Relaxed surfaces of ZrPdAuAg (Pmn21)

Miller indices refer to the conventional cell with roughly a = 4.8 Å, b = 5.1 Å, c = 5.7 Å. A slab's termination, or an adsorbate's site, needn't be the most stable one. Unless it was free, the lattice is the bulk crystal's, which may come from another functional.

A (010) slab (6 Ag, 6 Au, 6 Pd and 6 Zr atoms), relaxed in r2SCAN:
24
Lattice="4.8542 0 0 0 5.6263 0 0 0 28.8402" pbc="T T F"
Ag 0 1.351 7.471
Au 0 4.19 7.633
Pd 2.427 0.016 8.502
Zr 2.427 2.821 8.576
Zr 0 0.02 9.988
Pd 0 2.815 10.134
Au 2.427 1.426 11.056
Ag 2.427 4.264 11.104
Ag 0 1.433 12.62
Au 0 4.232 12.656
Pd 2.427 0.016 13.659
Zr 2.427 2.819 13.701
Zr 0 0.006 15.139
Pd 0 2.83 15.181
Au 2.427 1.418 16.184
Ag 2.427 4.246 16.22
Ag 0 1.451 17.736
Au 0 4.239 17.784
Pd 2.427 0.001 18.706
Zr 2.427 2.833 18.852
Zr 0 0.007 20.264
Pd 0 2.829 20.338
Au 2.427 1.377 21.207
Ag 2.427 4.164 21.369

A (100) slab (6 Ag, 6 Au, 6 Pd and 6 Zr atoms), relaxed in r2SCAN:
24
Lattice="5.1107 0 0 0 5.6263 0 0 0 27.1354" pbc="T T F"
Ag 0.705 4.147 7.394
Au 0.719 1.366 7.477
Zr 3.202 0.012 7.639
Pd 3.269 2.807 7.599
Zr 1.823 2.831 9.862
Au 4.33 4.239 9.942
Pd 1.806 0.002 9.962
Ag 4.357 1.401 9.968
Pd 3.305 2.815 12.34
Zr 3.281 0.004 12.37
Au 0.79 1.416 12.357
Ag 0.754 4.193 12.352
Pd 1.806 0.002 14.795
Ag 4.357 1.38 14.783
Zr 1.83 2.817 14.765
Au 4.32 4.229 14.779
Au 0.781 1.426 17.194
Pd 3.305 2.815 17.173
Ag 0.753 4.215 17.167
Zr 3.287 0.018 17.273
Zr 1.909 2.825 19.496
Pd 1.842 5.62 19.536
Ag 4.405 1.334 19.741
Au 4.392 4.179 19.659

A (012) slab (10 Ag, 10 Au, 10 Pd and 10 Zr atoms), relaxed in r2SCAN with the first 16 atoms held:
40
Lattice="4.8542 0 0 0 11.6675 0 0 0 25.6277" pbc="T T F"
Zr 0 0.152 10.696
Ag 0 3.109 10.684
Pd 0 6.027 10.708
Au 0 8.965 10.734
Ag 2.427 0.446 12.429
Pd 2.427 3.342 12.442
Au 2.427 6.225 12.437
Zr 2.427 9.208 12.47
Ag 0 7.587 13.148
Au 0 1.775 13.199
Zr 0 4.629 13.16
Pd 0 10.504 13.173
Zr 2.427 2.018 14.934
Ag 2.427 4.923 14.893
Pd 2.427 7.819 14.906
Au 2.427 10.702 14.902
Ag 2.427 3.181 7.473
Au 2.427 8.936 7.549
Pd 2.427 6.074 7.613
Zr 2.427 0.193 7.78
Ag 0 10.305 8.118
Pd 0 1.521 8.219
Au 0 4.488 8.195
Zr 0 7.313 8.282
Au 2.427 1.771 10.019
Zr 2.427 4.736 9.954
Ag 2.427 7.635 10.02
Pd 2.427 10.507 10.006
Ag 0 0.395 15.538
Pd 0 3.356 15.636
Au 0 6.235 15.626
Zr 0 9.093 15.686
Pd 2.427 0.667 17.335
Zr 2.427 6.521 17.3
Au 2.427 3.544 17.489
Ag 2.427 9.421 17.566
Zr 0 1.986 17.846
Pd 0 7.836 18.034
Au 0 10.737 18.02
Ag 0 4.943 18.135

A (001) slab (6 Ag, 6 Au, 6 Pd and 6 Zr atoms), relaxed in r2SCAN with the first 12 atoms held:
24
Lattice="4.8542 0 0 0 5.1107 0 0 0 30.4847" pbc="T T F"
Au 0 0.79 11.732
Ag 2.427 4.365 11.699
Zr 2.427 1.839 13.135
Pd 0 3.313 13.126
Ag 0 0.746 14.512
Au 2.427 4.321 14.545
Pd 2.427 1.797 15.939
Zr 0 3.271 15.948
Ag 2.427 4.365 17.325
Au 0 0.79 17.358
Zr 2.427 1.839 18.762
Pd 0 3.313 18.753
Pd 0 3.259 7.573
Zr 2.427 1.937 7.752
Ag 0 0.719 8.74
Au 2.427 4.416 8.875
Zr 0 3.275 10.236
Pd 2.427 1.812 10.338
Ag 0 0.741 20.089
Au 2.427 4.342 20.166
Zr 0 3.242 21.49
Pd 2.427 1.82 21.646
Au 0 0.66 22.901
Ag 2.427 4.355 22.997
